Relaxed structures: P63/mmc Ru(0001) on P-3m1 ZrTe2(0001)

9 cells of Ru(0001) on 4 of ZrTe2(0001), with [1-210] along [11-20]; the film is strained by −1.5% and −1.5% in the plane and +0.8% along its normal. The learned potential PET-MAD placed the film on the substrate, for up to three pairs of terminations. DFT then relaxed up to 6 Å on each side of the interface, with the rest of the substrate held and the rest of the film rigid, and the same atoms of each slab alone.

The interface (Ru54Te16Zr8), relaxed in r2SCAN+rVV10:
78
Lattice="7.977 0 0 -3.9885 6.9083 0 0 0 38.4" pbc="T T F"
Te 1.988 1.147 7.503
Te 5.976 1.147 7.503
Te -0.006 4.601 7.503
Te 3.982 4.601 7.503
Zr 1.981 3.439 9.272
Zr 5.97 3.439 9.272
Zr -0.013 6.893 9.272
Zr 3.975 6.893 9.272
Te -0.012 2.299 11.034
Te 3.977 2.299 11.034
Te -2.006 5.753 11.034
Te 1.982 5.753 11.034
Te 5.959 1.142 14.247
Te -0.025 4.594 14.247
Te 3.96 4.597 14.224
Te 1.959 1.147 14.254
Zr 3.939 0.004 15.969
Zr 1.97 3.471 15.975
Zr 5.924 3.463 15.963
Zr 3.941 6.884 15.974
Te -0.048 2.304 17.701
Te 3.947 2.275 17.856
Te -2.012 5.769 17.856
Te 1.917 5.776 17.865
Ru 1.27 0.001 20.285
Ru 3.931 0.001 20.25
Ru 6.59 0.001 20.298
Ru -0.06 2.306 20.302
Ru 2.601 2.306 20.285
Ru 5.26 2.301 20.297
Ru -1.385 4.609 20.296
Ru 1.272 4.608 20.297
Ru 3.931 4.607 20.34
Ru 3.93 1.536 22.332
Ru -1.387 6.143 22.331
Ru 1.271 6.142 22.342
Ru 1.27 1.538 22.365
Ru 6.589 1.535 22.372
Ru -0.057 3.841 22.372
Ru 2.6 3.838 22.378
Ru 5.266 3.836 22.381
Ru 3.931 6.144 22.378
Ru 1.26 0.009 24.499
Ru 3.915 0.01 24.485
Ru 6.573 0.008 24.505
Ru -0.074 2.313 24.506
Ru 2.589 2.31 24.499
Ru 5.242 2.311 24.506
Ru -1.403 4.619 24.506
Ru 1.257 4.618 24.504
Ru 3.916 4.615 24.512
Ru 1.286 1.528 26.68
Ru 3.945 1.528 26.68
Ru 6.604 1.528 26.68
Ru -0.044 3.831 26.68
Ru 2.615 3.831 26.68
Ru 5.274 3.831 26.68
Ru -1.373 6.133 26.68
Ru 1.286 6.133 26.68
Ru 3.945 6.133 26.68
Ru -0.045 2.297 28.843
Ru 2.614 2.297 28.843
Ru 5.273 2.297 28.843
Ru -1.374 4.6 28.843
Ru 1.285 4.6 28.843
Ru 3.944 4.6 28.843
Ru -2.704 6.902 28.843
Ru -0.045 6.902 28.843
Ru 2.614 6.902 28.843
Ru 1.287 1.529 30.912
Ru 3.946 1.529 30.912
Ru 6.605 1.529 30.912
Ru -0.043 3.832 30.912
Ru 2.616 3.832 30.912
Ru 5.275 3.832 30.912
Ru -1.372 6.135 30.912
Ru 1.287 6.135 30.912
Ru 3.946 6.135 30.912

The strained slab of P63/mmc Ru(0001) alone (Ru54), relaxed in r2SCAN+rVV10:
54
Lattice="7.977 0 0 -3.9885 6.9083 0 0 0 24" pbc="T T F"
Ru 1.26 0.009 6.683
Ru 3.919 0.009 6.683
Ru 6.578 0.009 6.684
Ru -0.07 2.311 6.683
Ru 2.589 2.311 6.683
Ru 5.248 2.311 6.684
Ru -1.399 4.614 6.683
Ru 1.26 4.614 6.684
Ru 3.919 4.614 6.683
Ru 1.263 1.542 8.753
Ru 3.922 1.542 8.753
Ru 6.581 1.542 8.753
Ru -0.066 3.845 8.753
Ru 2.593 3.845 8.753
Ru 5.252 3.845 8.753
Ru -1.396 6.147 8.753
Ru 1.263 6.147 8.753
Ru 3.922 6.147 8.753
Ru 1.251 0.014 10.89
Ru 3.91 0.014 10.89
Ru 6.569 0.014 10.89
Ru -0.078 2.316 10.89
Ru 2.581 2.316 10.89
Ru 5.24 2.316 10.89
Ru -1.408 4.619 10.89
Ru 1.251 4.619 10.89
Ru 3.91 4.619 10.89
Ru 1.272 1.537 13.066
Ru 3.931 1.537 13.066
Ru 6.59 1.537 13.066
Ru -0.057 3.839 13.066
Ru 2.602 3.839 13.066
Ru 5.261 3.839 13.066
Ru -1.387 6.142 13.066
Ru 1.272 6.142 13.066
Ru 3.931 6.142 13.066
Ru 1.271 0.003 15.229
Ru 3.93 0.003 15.229
Ru 6.589 0.003 15.229
Ru -0.058 2.306 15.229
Ru 2.601 2.306 15.229
Ru 5.26 2.306 15.229
Ru -1.388 4.609 15.229
Ru 1.271 4.609 15.229
Ru 3.93 4.609 15.229
Ru 1.273 1.538 17.298
Ru 3.932 1.538 17.298
Ru 6.591 1.538 17.298
Ru -0.056 3.841 17.298
Ru 2.603 3.841 17.298
Ru 5.262 3.841 17.298
Ru -1.386 6.144 17.298
Ru 1.273 6.144 17.298
Ru 3.932 6.144 17.298
